Relaxed crystal structures

Mo2O3 (C2/m), relaxed in r2SCAN:
{"group": "C2/m", "cell": {"a": 9.789, "b": 2.767, "c": 4.225, "beta": 107.41}, "sites": [["Mo", "4i", 0.3284, 0, 0.3677], ["O", "2c", 0, 0, 0.5], ["O", "4i", 0.3289, 0, 0.8585]]}
